Relaxed crystal structures

Sc5Pd3 (P63/mcm), relaxed in PBEsol:
{"group": "P6_3/mcm", "cell": {"a": 7.963, "c": 5.556}, "sites": [["Sc", "4d", "1/3", "2/3", 0], ["Sc", "6g", 0.2385, 0, 0.25], ["Pd", "6g", 0.5984, 0, 0.25]]}
